Relaxed structures: P42/nmc HgI2(001) on Pm-3m RbCaF3(100)

1 cell of HgI2(001) on 1 of RbCaF3(100), with [010] along [010]; the film is strained by +0.8% and +0.8% in the plane and −0.9% along its normal. The learned potential PET-MAD placed the film on the substrate, for up to three pairs of terminations. DFT then relaxed up to 6 Å on each side of the interface, with the rest of the substrate held and the rest of the film rigid, and the same atoms of each slab alone.

The interface (5 Ca, 15 F, 4 Hg, 8 I and 5 Rb atoms), relaxed in r2SCAN+rVV10:
37
Lattice="4.4376 0 0 0 4.4376 0 0 0 57.6" pbc="T T F"
Ca 2.216 2.218 6.521
F 4.434 2.216 6.516
F 2.211 4.437 6.511
Rb 4.434 0 8.659
F 2.22 2.219 8.68
F 2.219 0 10.902
F 0 2.219 10.902
Ca 2.219 2.219 10.902
Rb 0 0 13.12
F 2.219 2.219 13.12
F 2.219 0 15.339
F 0 2.219 15.339
Ca 2.219 2.219 15.339
Rb 0 0 17.558
F 2.219 2.219 17.558
F 2.219 0 19.777
F 0 2.219 19.777
Ca 2.219 2.219 19.777
F 2.212 2.225 21.987
Rb 4.437 4.435 21.961
Ca 2.208 2.21 24.216
F 4.427 2.184 24.174
F 2.205 4.432 24.159
Rb 4.417 4.338 26.191
F 2.215 2.361 26.41
I 2.182 0.833 29.135
Hg 2.142 3.229 30.942
I 4.37 2.666 32.599
I 2.157 0.54 35.276
Hg 4.382 0.535 37.031
I 4.354 2.756 38.782
I 2.159 0.541 41.5
Hg 2.148 2.762 43.252
I 4.373 2.755 45.008
I 2.154 0.542 47.616
Hg 4.383 0.521 49.371
I 4.368 2.745 51.122

The strained slab of P42/nmc HgI2(001) alone (4 Hg and 8 I atoms), relaxed in r2SCAN+rVV10:
12
Lattice="4.4376 0 0 0 4.4376 0 0 0 35.84" pbc="T T F"
I 2.107 0.566 6.933
Hg 2.179 2.777 8.682
I 4.381 2.808 10.436
I 2.148 0.58 13.061
Hg 4.373 0.576 14.816
I 4.345 2.796 16.567
I 2.149 0.581 19.285
Hg 2.139 2.802 21.037
I 4.364 2.796 22.793
I 2.145 0.583 25.401
Hg 4.374 0.562 27.156
I 4.359 2.785 28.907

The interface (5 Ca, 15 F, 4 Hg, 8 I and 5 Rb atoms), relaxed in r2SCAN+rVV10:
37
Lattice="4.4376 0 0 0 4.4376 0 0 0 60.48" pbc="T T F"
F 2.217 2.223 7.773
Rb 4.436 4.436 7.992
F 2.213 0 10.012
Ca 2.214 2.217 9.975
F 4.434 2.214 10.008
F 2.22 2.222 12.207
Rb 4.432 4.434 12.239
F 2.219 0 14.423
F 0 2.219 14.423
Ca 2.219 2.219 14.423
Rb 0 0 16.642
F 2.219 2.219 16.642
F 2.219 0 18.861
F 0 2.219 18.861
Ca 2.219 2.219 18.861
Rb 0 0 21.079
F 2.219 2.219 21.079
F 2.219 0 23.298
F 0 2.219 23.298
Ca 2.219 2.219 23.298
Rb 0.017 0.001 25.534
F 2.239 2.22 25.514
F 0.033 2.218 27.533
Ca 2.257 2.22 27.677
F 2.249 0.002 27.784
I 0.736 2.428 30.779
Hg 1.196 0.24 32.476
I 3.32 0.121 34.23
I 1.071 2.354 36.903
Hg 3.296 2.35 38.659
I 3.268 0.133 40.41
I 1.073 2.356 43.127
Hg 1.062 0.139 44.88
I 3.287 0.133 46.636
I 1.068 2.357 49.244
Hg 3.297 2.336 50.998
I 3.282 0.122 52.75
